Relaxed structures: Ag(111) on Y2Si2O7(111) (thortveitite structure)

The metal film is strained to fit the substrate, and the learned potential PET-MAD placed it. DFT then relaxed the substrate's upper half and the film's two nearest planes, with the rest of the film rigid.

The interface (24 Ag, 21 O, 6 Si and 6 Y atoms), relaxed in r2SCAN+rVV10:
57
Lattice="5.6481 0 0 -0.8794 7.7443 0 0 0 28.985" pbc="T T F"
O 1.172 7.568 5.5
O 0.054 3.977 5.797
Y 1.743 5.251 6.072
O 4.451 1.606 6.3
Si 3.179 0.519 6.473
O 3.159 3.855 6.63
Si 4.641 3.266 6.777
O 3.194 6.92 6.782
Y -0.486 7.64 7.173
O 2.208 1.176 7.596
O 0.812 6.021 7.923
O 5.217 3.315 8.317
O 5.523 0.644 9.217
Y 1.426 2.353 9.202
Si 1.464 5.828 9.404
O 2.34 4.454 9.479
O 2.429 7.075 9.834
Si 4.291 0.547 10.282
O 3.397 1.909 10.283
Y 4.322 3.972 10.294
O 0.18 5.725 10.42
O 0.496 2.99 11.244
O 4.929 0.301 11.764
O 3.548 5.031 12.004
Y -0.339 6.404 12.491
O 1.691 7.016 12.726
Si 0.828 3.026 12.85
Si 2.535 5.667 13.09
O 2.073 2.121 13.248
O 1.245 4.633 13.287
Y 3.764 1.016 13.615
O 5.154 2.676 13.698
O 3.628 6.309 14.14
Ag 5.183 2.789 16.274
Ag 0.822 0.235 16.42
Ag 2.36 2.777 16.39
Ag 1.131 5.381 16.449
Ag 3.962 5.39 16.383
Ag 3.615 0.231 16.554
Ag 5.019 1.207 18.744
Ag 0.913 3.729 18.708
Ag 3.753 3.757 18.693
Ag -0.327 6.334 18.733
Ag 2.174 1.176 18.781
Ag 2.509 6.306 18.771
Ag 0.724 2.114 21.048
Ag 3.548 2.114 21.048
Ag -0.511 4.696 21.048
Ag 2.314 4.696 21.048
Ag 1.079 7.277 21.048
Ag 3.903 7.277 21.048
Ag 0.606 0.393 23.401
Ag 3.43 0.393 23.401
Ag 2.195 2.975 23.401
Ag 5.019 2.975 23.401
Ag 0.961 5.556 23.401
Ag 3.785 5.556 23.401

The substrate's slab alone (21 O, 6 Si and 6 Y atoms), relaxed in r2SCAN+rVV10:
33
Lattice="5.6481 0 0 -0.8794 7.7443 0 0 0 28.985" pbc="T T F"
O 1.172 7.568 5.5
O 0.054 3.977 5.797
Y 1.743 5.251 6.072
O 4.451 1.606 6.3
Si 3.179 0.519 6.473
O 3.159 3.855 6.63
Si 4.641 3.266 6.777
O 3.194 6.92 6.782
Y -0.486 7.64 7.173
O 2.208 1.176 7.596
O 0.812 6.021 7.923
O 5.217 3.315 8.317
O 5.523 0.644 9.217
Y 1.426 2.353 9.202
Si 1.464 5.828 9.404
O 2.34 4.454 9.479
O 2.429 7.075 9.834
Si 4.287 0.548 10.265
O 3.395 1.909 10.293
Y 4.322 3.969 10.313
O 0.171 5.723 10.41
O 0.525 3.006 11.249
O 4.931 0.297 11.738
O 3.53 5.028 12.032
Y -0.364 6.379 12.489
O 1.645 7.025 12.71
Si 0.838 3.024 12.869
Si 2.525 5.703 13.11
O 2.066 2.101 13.291
O 1.252 4.639 13.32
Y 3.795 1.012 13.524
O 5.15 2.637 13.665
O 3.597 6.444 14.113

The substrate's slab alone (21 O, 6 Si and 6 Y atoms), relaxed in r2SCAN+rVV10:
33
Lattice="5.6481 0 0 -0.8794 7.7443 0 0 0 28.985" pbc="T T F"
O 1.172 7.568 5.5
O 0.054 3.977 5.797
Y 1.743 5.251 6.072
O 4.451 1.606 6.3
Si 3.179 0.519 6.473
O 3.159 3.855 6.63
Si 4.641 3.266 6.777
O 3.194 6.92 6.782
Y -0.486 7.64 7.173
O 2.208 1.176 7.596
O 0.812 6.021 7.923
O 5.217 3.315 8.317
O 5.523 0.644 9.217
Y 1.426 2.353 9.202
Si 1.464 5.828 9.404
O 2.34 4.454 9.479
O 2.429 7.075 9.834
O 3.4 1.915 10.242
Si 4.283 0.553 10.257
Y 4.316 3.966 10.317
O 0.176 5.724 10.413
O 0.511 3.015 11.279
O 4.932 0.306 11.729
O 3.522 5.075 12.021
Y -0.344 6.39 12.479
O 1.648 7.094 12.777
Si 0.993 3.042 12.861
O 2.407 2.346 13.105
Si 2.533 5.753 13.117
O 1.25 4.692 13.314
Y 3.912 1.028 13.565
O -0.162 2.436 13.8
O 3.633 6.458 14.118

The strained film alone (24 Ag atoms), relaxed in r2SCAN+rVV10:
24
Lattice="5.6481 0 0 -0.8794 7.7443 0 0 0 28.985" pbc="T T F"
Ag 0.584 0.212 16.294
Ag 3.408 0.212 16.294
Ag 2.173 2.793 16.294
Ag 4.997 2.793 16.294
Ag 0.939 5.375 16.294
Ag 3.763 5.375 16.294
Ag 1.967 1.151 18.613
Ag 4.791 1.151 18.613
Ag 0.732 3.732 18.613
Ag 3.557 3.732 18.613
Ag -0.502 6.314 18.613
Ag 2.322 6.314 18.613
Ag 0.536 2.089 20.915
Ag 3.36 2.089 20.915
Ag 2.126 4.671 20.915
Ag 4.95 4.671 20.915
Ag 0.891 7.252 20.915
Ag 3.715 7.252 20.915
Ag 0.418 0.368 23.268
Ag 3.242 0.368 23.268
Ag 2.008 2.95 23.268
Ag 4.832 2.95 23.268
Ag 0.773 5.531 23.268
Ag 3.597 5.531 23.268
